Relaxed structures: R-3 Y6WO12(01-12) on Pmn21 Ag3PS4(110)

1 cell of Y6WO12(01-12) on 1 of Ag3PS4(110), with [01-1-1] along [001]; the film is strained by +4.8% and +1.1% in the plane and −1.8% along its normal. The learned potential PET-MAD placed the film on the substrate, for up to three pairs of terminations. DFT then relaxed up to 6 Å on each side of the interface, with the rest of the substrate held and the rest of the film rigid, and the same atoms of each slab alone.

The interface (30 Ag, 60 O, 10 P, 40 S, 5 W and 30 Y atoms), relaxed in r2SCAN+rVV10:
175
Lattice="6.4887 0 0 0 10.2028 0 0 0 60.48" pbc="T T F"
S 2.796 2.796 7.516
S 5.881 5.704 8.02
Ag 0.504 3.482 8.113
Ag 3.563 4.923 8.523
S 2.809 9.901 8.543
S 5.54 1.504 8.831
P 3.485 1.573 9.005
Ag 0.564 9.786 9.526
P 0.024 6.141 9.912
S 2.07 6.284 9.971
S 5.683 7.964 10.412
Ag 3.175 8.554 10.572
S 2.875 2.144 10.921
Ag 0.364 2.407 10.897
S 5.83 4.733 11.264
Ag 3.256 4.637 11.547
Ag 6.468 8.892 12.609
Ag 3.581 0.639 12.97
S 6.021 1.161 13.015
S 2.545 8.57 12.964
Ag 0.337 5.295 13.461
S 2.776 5.39 13.977
P 3.411 7.319 14.343
S 5.451 7.331 14.33
P 0.167 1.714 14.899
S 2.207 1.702 14.912
S 6.021 3.643 15.265
Ag 3.581 3.738 15.781
S 2.776 7.871 16.227
S 5.789 0.463 16.278
Ag 0.337 8.394 16.272
Ag 3.223 0.141 16.633
Ag 6.468 4.287 17.686
S 2.545 3.965 18.041
Ag 3.581 6.236 18.047
S 6.021 6.759 18.092
Ag 0.337 0.69 18.538
S 2.776 0.785 19.054
P 3.411 2.714 19.42
S 5.451 2.725 19.407
P 0.167 7.311 19.976
S 2.207 7.3 19.989
S 6.021 9.24 20.342
Ag 3.581 9.335 20.858
S 2.776 3.266 21.305
Ag 0.337 3.789 21.349
S 5.789 6.06 21.355
Ag 3.223 5.738 21.71
Ag 6.468 9.884 22.763
Ag 3.581 1.631 23.125
S 2.545 9.562 23.118
S 6.021 2.154 23.169
Ag 0.337 6.287 23.615
S 2.776 6.382 24.131
P 3.411 8.311 24.498
S 5.451 8.323 24.485
P 0.167 2.706 25.053
S 2.207 2.694 25.066
S 6.021 4.635 25.42
Ag 3.581 4.73 25.935
S 5.789 1.455 26.432
S 2.776 8.864 26.382
Ag 0.337 9.386 26.426
Ag 3.229 1.127 26.775
Ag 6.364 5.266 27.905
S 2.474 5.118 28.07
Ag 3.534 7.396 28.385
S 6.014 7.813 28.358
Ag 0.155 1.624 28.787
S 2.619 1.845 29.128
P 3.197 3.782 29.456
S 5.257 3.673 29.591
P 0.022 8.461 30.262
S 2.115 8.337 30.38
S 5.835 0.102 30.666
Ag 0.193 5.159 30.996
S 2.521 4.503 31.237
Ag 2.818 0.161 31.41
S 5.561 7.236 31.634
Ag 2.878 7.129 32.434
O 3.918 1.542 32.53
Y 4.383 3.541 33.049
O 0.159 3.744 33.122
Y 5.221 0.389 33.715
O 0.895 1.151 33.813
O 4.297 5.593 33.807
Y 6.166 6.576 34.394
O 2.613 3.395 34.523
O 1.861 7.283 34.528
W 0.797 2.89 34.626
O 6.063 8.805 34.717
O 5.346 2.39 34.907
Y 1.702 9.444 34.982
O 3.737 10.147 35.393
O 0.524 4.624 35.622
Y 2.95 5.625 35.565
O 1.303 1.893 36.237
O 4.912 6.746 36.225
Y 3.652 2.048 36.437
Y 5.161 8.876 36.814
O 3.922 4.201 37.021
O 1.074 9.086 37.091
Y 5.857 5.271 37.614
O 1.903 6.396 37.595
O 5.119 0.738 37.688
Y 0.638 1.475 38.335
O 3.506 8.565 38.438
O 2.793 2.107 38.543
W 1.654 8.022 38.623
O 0.513 3.734 38.703
O 6.286 7.484 38.805
Y 2.667 4.372 38.91
O 4.654 5.08 39.549
Y 3.931 0.548 39.614
O 1.407 9.671 39.648
O 2.231 6.991 40.146
O 5.87 1.641 40.226
Y 4.642 7.16 40.428
Y 6.135 3.782 40.815
O 4.902 9.303 41.016
O 2.055 3.954 41.091
Y 0.35 0.19 41.626
O 2.868 1.265 41.595
O 6.118 5.864 41.693
Y 1.615 6.576 42.33
O 4.484 3.464 42.432
O 3.77 7.208 42.537
W 2.631 2.921 42.617
O 1.49 8.835 42.697
O 0.775 2.383 42.8
Y 3.644 9.473 42.904
O 5.632 10.182 43.544
O 2.385 4.57 43.642
Y 4.908 5.649 43.609
O 3.209 1.89 44.14
O 0.359 6.742 44.22
Y 5.619 2.058 44.423
Y 0.624 8.883 44.81
O 5.879 4.201 45.011
O 3.032 9.055 45.085
Y 1.327 5.292 45.62
O 3.845 6.367 45.589
O 0.607 0.762 45.687
Y 2.593 1.475 46.324
O 5.461 8.565 46.427
O 4.747 2.107 46.531
W 3.608 8.022 46.611
O 2.467 3.734 46.692
O 1.752 7.484 46.794
Y 4.622 4.372 46.899
Y 5.89 0.58 47.613
O 0.143 5.108 47.56
O 3.335 9.617 47.637
O 4.232 6.94 48.138
O 1.346 1.622 48.218
Y 0.133 7.17 48.453
Y 1.608 3.763 48.777
O 3.951 3.878 48.974
O 0.312 9.312 49.028
O 4.683 1.218 49.585
Y 2.261 0.176 49.759
O 1.567 5.869 49.847
Y 3.597 6.657 50.23
O 6.398 3.398 50.337
W 4.409 2.937 50.616
O 5.728 7.276 50.628
O 3.414 8.76 50.657
O 2.591 2.476 50.76
Y 5.54 9.56 50.808
O 4.37 4.683 51.381
O 0.889 0.252 51.514
Y 0.071 5.377 51.453
O 5.014 1.998 52.081
Y 0.768 2.334 52.16
O 0.942 4.264 52.941

The strained slab of R-3 Y6WO12(01-12) alone (60 O, 5 W and 30 Y atoms), relaxed in r2SCAN+rVV10:
95
Lattice="6.4887 0 0 0 10.2028 0 0 0 34.56" pbc="T T F"
O 4.312 1.582 6.972
Y 4.466 3.519 7.728
O 0.225 3.823 7.795
Y 5.178 0.463 8.443
O 4.351 5.598 8.399
O 0.874 1.164 8.511
O 2.644 3.366 9.135
Y 6.183 6.5 9.096
W 0.822 2.911 9.281
O 1.816 7.277 9.264
O 6.009 8.766 9.281
O 5.329 2.45 9.561
Y 1.653 9.381 9.667
Y 2.98 5.659 10.144
O 3.68 10.175 10.057
O 0.546 4.626 10.306
O 1.289 1.968 10.921
O 4.921 6.738 10.878
Y 3.627 2.075 11.114
Y 5.123 8.876 11.454
O 3.898 4.219 11.678
O 1.009 9.11 11.755
O 5.097 0.739 12.336
Y 5.837 5.267 12.288
O 1.898 6.425 12.255
Y 0.617 1.475 12.996
O 3.485 8.565 13.099
O 2.772 2.107 13.203
W 1.633 8.022 13.284
O 0.492 3.734 13.364
O 6.265 7.484 13.466
Y 2.646 4.372 13.571
O 4.633 5.08 14.21
Y 3.91 0.548 14.275
O 1.386 9.671 14.309
O 2.211 6.991 14.806
O 5.849 1.641 14.887
Y 4.621 7.16 15.089
Y 6.114 3.782 15.476
O 4.881 9.303 15.677
O 2.034 3.954 15.752
Y 0.329 0.19 16.287
O 2.847 1.265 16.256
O 6.098 5.864 16.353
Y 1.595 6.576 16.991
O 4.463 3.464 17.093
O 3.749 7.208 17.198
W 2.61 2.921 17.278
O 1.469 8.835 17.358
O 0.754 2.383 17.46
Y 3.624 9.473 17.565
O 5.611 10.182 18.204
O 2.364 4.57 18.303
Y 4.887 5.649 18.27
O 3.188 1.89 18.801
O 0.338 6.742 18.881
Y 5.598 2.058 19.084
Y 0.603 8.883 19.471
O 5.858 4.201 19.672
O 3.011 9.055 19.746
O 3.824 6.367 20.25
O 0.586 0.762 20.348
Y 1.306 5.292 20.281
Y 2.572 1.475 20.985
O 5.44 8.565 21.088
O 4.727 2.107 21.192
W 3.588 8.022 21.272
O 2.447 3.734 21.353
O 1.732 7.484 21.455
Y 4.601 4.372 21.56
O 0.122 5.108 22.22
Y 5.869 0.58 22.274
O 3.314 9.617 22.297
O 4.211 6.94 22.799
O 1.325 1.622 22.879
Y 0.112 7.17 23.114
Y 1.587 3.763 23.438
O 3.93 3.878 23.635
O 0.291 9.312 23.689
O 4.662 1.218 24.246
Y 2.241 0.176 24.42
O 1.546 5.869 24.508
Y 3.576 6.657 24.891
O 6.377 3.398 24.998
W 4.388 2.937 25.277
O 5.707 7.276 25.289
O 3.393 8.76 25.318
O 2.57 2.476 25.421
Y 5.519 9.56 25.469
O 4.349 4.683 26.042
Y 0.05 5.377 26.114
O 0.868 0.252 26.175
O 4.993 1.998 26.742
Y 0.747 2.334 26.821
O 0.921 4.264 27.602

The interface (30 Ag, 60 O, 10 P, 40 S, 5 W and 30 Y atoms), relaxed in r2SCAN+rVV10:
175
Lattice="6.4887 0 0 0 10.2028 0 0 0 60.48" pbc="T T F"
S 2.796 2.796 7.731
S 5.881 5.704 8.235
Ag 0.504 3.482 8.329
Ag 3.563 4.923 8.738
S 2.809 9.901 8.759
S 5.54 1.504 9.047
P 3.485 1.573 9.22
Ag 0.564 9.786 9.741
P 0.024 6.141 10.128
S 2.07 6.284 10.186
S 5.683 7.964 10.627
Ag 3.175 8.554 10.788
S 2.875 2.144 11.137
Ag 0.364 2.407 11.113
S 5.83 4.733 11.479
Ag 3.256 4.637 11.762
Ag 6.468 8.892 12.824
Ag 3.581 0.639 13.186
S 6.021 1.161 13.23
S 2.545 8.57 13.179
Ag 0.337 5.295 13.676
S 2.776 5.39 14.192
S 5.451 7.331 14.546
P 3.411 7.319 14.559
P 0.167 1.714 15.114
S 2.207 1.702 15.127
S 6.021 3.643 15.481
Ag 3.581 3.738 15.996
S 2.776 7.871 16.443
S 5.789 0.463 16.493
Ag 0.337 8.394 16.487
Ag 3.223 0.141 16.848
Ag 6.468 4.287 17.902
S 2.545 3.965 18.257
Ag 3.581 6.236 18.263
S 6.021 6.759 18.307
Ag 0.337 0.69 18.754
S 2.776 0.785 19.269
P 3.411 2.714 19.636
S 5.451 2.725 19.623
P 0.167 7.311 20.191
S 2.207 7.3 20.204
S 6.021 9.24 20.558
Ag 3.581 9.335 21.074
S 2.776 3.266 21.52
Ag 0.337 3.789 21.564
S 5.789 6.06 21.57
Ag 3.223 5.738 21.926
Ag 6.468 9.884 22.979
Ag 3.581 1.631 23.34
S 2.545 9.562 23.334
S 6.021 2.154 23.384
Ag 0.337 6.287 23.831
S 2.776 6.382 24.346
P 3.411 8.311 24.713
S 5.451 8.323 24.7
P 0.167 2.706 25.269
S 2.207 2.694 25.282
S 6.021 4.635 25.635
Ag 3.581 4.73 26.151
S 5.789 1.455 26.648
S 2.776 8.864 26.597
Ag 0.337 9.386 26.642
Ag 3.2 1.124 27.007
Ag 6.403 5.231 28.125
S 2.494 4.969 28.331
Ag 3.557 7.219 28.483
S 5.977 7.759 28.52
Ag 0.405 1.853 28.816
S 2.827 1.731 29.436
P 3.284 3.685 29.725
S 5.348 3.794 29.998
S 2.159 8.523 30.216
P 0.095 8.577 30.333
S 5.994 0.28 30.591
S 2.482 4.309 31.519
Ag 3.397 6.811 31.705
Ag 3.481 9.862 31.736
Ag 0.085 5.294 31.799
S 5.791 7.615 31.982
Y 4.493 2.847 32.853
O 4.573 0.776 33.312
O 1.891 6.318 33.446
O 5.805 4.219 33.746
O 2.263 9.031 33.862
Y 6.48 9.867 34.012
O 3.353 3.078 34.629
Y 1.234 3.816 34.693
O 1.052 1.389 34.802
W 2.226 7.386 34.867
O 4.073 6.916 34.953
Y 3.178 0.559 35.183
O 0.448 7.928 35.302
O 5.264 0.071 35.781
Y 4.46 4.753 35.794
O 1.995 5.627 35.946
O 6.423 3.549 36.406
O 2.868 8.673 36.387
Y 5.154 8.189 36.701
Y 0.18 1.393 37.048
O 2.578 1.298 37.28
O 5.449 6.037 37.276
O 3.438 3.916 37.816
Y 0.896 4.976 37.886
O 0.175 9.577 37.97
Y 2.151 8.804 38.563
O 5.019 1.714 38.666
O 4.305 8.173 38.77
W 3.166 2.257 38.85
O 2.025 6.545 38.931
O 1.31 2.795 39.033
Y 4.18 5.907 39.138
O 6.167 5.199 39.777
Y 5.444 9.731 39.842
O 2.92 0.608 39.875
O 3.744 3.288 40.373
O 0.894 8.639 40.454
Y 6.155 3.119 40.656
Y 1.159 6.497 41.043
O 6.414 0.976 41.244
O 3.567 6.326 41.319
O 4.38 9.014 41.822
O 1.142 4.416 41.92
Y 1.862 10.089 41.854
Y 3.128 3.703 42.558
O 5.996 6.815 42.66
O 5.283 3.071 42.765
W 4.144 7.359 42.845
O 3.003 1.444 42.925
O 2.288 7.897 43.027
Y 5.157 0.806 43.132
O 0.656 0.097 43.771
Y 6.421 4.63 43.837
O 3.897 5.71 43.87
O 1.871 3.537 44.448
O 4.721 8.389 44.368
Y 0.643 8.221 44.651
Y 2.137 1.396 45.037
O 0.903 6.078 45.238
O 4.545 1.224 45.313
O 5.358 3.913 45.817
Y 2.84 4.988 45.848
O 2.12 9.517 45.915
Y 4.106 8.804 46.552
O 0.485 1.714 46.655
W 5.121 2.257 46.839
O 6.26 8.173 46.759
O 3.98 6.545 46.92
O 3.265 2.795 47.022
Y 6.135 5.907 47.127
O 1.624 5.126 47.719
Y 0.908 9.731 47.809
O 4.846 0.6 47.867
O 5.688 3.212 48.406
O 2.864 8.676 48.424
Y 1.6 3.09 48.629
Y 3.151 6.529 48.993
O 1.883 0.939 49.287
O 5.428 6.001 49.315
O 6.278 9.088 49.693
O 3.04 4.431 49.895
Y 3.876 9.956 49.888
O 1.367 6.821 50.423
Y 5.122 4.035 50.502
O 4.261 7.793 50.746
O 0.712 3.173 50.824
W 6.091 7.374 50.936
Y 0.622 0.518 51.02
O 5.053 1.394 51.153
Y 1.784 4.817 51.6
O 2.556 0.308 51.943
O 6.046 5.743 51.887
O 6.467 8.582 52.195
O 3.482 3.688 52.5
Y 3.813 1.673 52.772

The strained slab of R-3 Y6WO12(01-12) alone (60 O, 5 W and 30 Y atoms), relaxed in r2SCAN+rVV10:
95
Lattice="6.4887 0 0 0 10.2028 0 0 0 33.6" pbc="T T F"
Y 4.465 2.863 6.875
O 4.816 0.854 7.147
O 1.807 6.156 7.452
O 5.728 4.21 7.711
O 2.247 8.986 7.749
Y 0.007 9.915 8.052
O 3.23 3.136 8.494
Y 1.177 4.034 8.634
W 2.202 7.363 8.715
O 1.088 1.346 8.824
O 4.029 6.926 8.892
Y 3.165 0.491 9.148
O 0.435 7.921 9.231
O 5.245 0.104 9.756
Y 4.413 4.772 9.765
O 2.008 5.649 9.958
O 2.863 8.724 10.318
O 6.405 3.588 10.36
Y 5.14 8.201 10.653
Y 0.206 1.438 11.016
O 2.602 1.318 11.23
O 5.429 6.055 11.221
O 3.44 3.931 11.775
Y 0.891 4.993 11.847
O 0.177 9.602 11.922
Y 2.151 8.819 12.516
O 5.019 1.728 12.619
O 4.306 8.187 12.723
W 3.167 2.271 12.804
O 2.026 6.56 12.884
O 1.311 2.809 12.986
Y 4.18 5.921 13.091
O 6.168 5.213 13.73
O 2.921 0.623 13.829
Y 5.444 9.745 13.795
O 3.745 3.302 14.327
O 0.895 8.653 14.407
Y 6.155 3.134 14.609
Y 1.16 6.512 14.996
O 6.415 0.991 15.197
O 3.568 6.34 15.272
O 4.381 9.028 15.776
Y 1.863 10.103 15.807
O 1.143 4.43 15.874
Y 3.129 3.717 16.511
O 5.997 6.83 16.613
O 5.283 3.086 16.718
W 4.144 7.373 16.798
O 3.003 1.458 16.878
O 2.288 7.911 16.981
Y 5.158 0.82 17.085
O 0.656 0.112 17.725
Y 6.422 4.644 17.79
O 3.898 5.724 17.823
O 4.722 8.403 18.321
O 1.872 3.551 18.401
Y 0.644 8.235 18.604
Y 2.137 1.41 18.991
O 0.904 6.092 19.192
O 4.546 1.238 19.266
O 5.359 3.927 19.77
Y 2.841 5.002 19.801
O 2.121 9.531 19.868
Y 4.106 8.819 20.505
O 0.486 1.728 20.608
O 6.261 8.187 20.712
W 5.122 2.271 20.793
O 3.981 6.56 20.873
O 3.266 2.809 20.975
Y 6.135 5.921 21.08
O 1.625 5.141 21.672
O 4.846 0.614 21.82
Y 0.909 9.745 21.762
O 5.688 3.226 22.359
O 2.865 8.691 22.377
Y 1.6 3.104 22.582
Y 3.152 6.544 22.947
O 1.883 0.953 23.241
O 5.429 6.015 23.268
O 6.279 9.102 23.646
O 3.041 4.446 23.848
Y 3.877 9.97 23.842
O 1.367 6.835 24.376
Y 5.122 4.049 24.455
O 4.262 7.807 24.699
O 0.713 3.188 24.777
W 6.092 7.388 24.889
Y 0.623 0.533 24.974
O 5.054 1.409 25.106
Y 1.785 4.832 25.554
O 6.047 5.757 25.84
O 2.557 0.322 25.896
O 6.468 8.597 26.148
O 3.483 3.703 26.453
Y 3.814 1.687 26.725
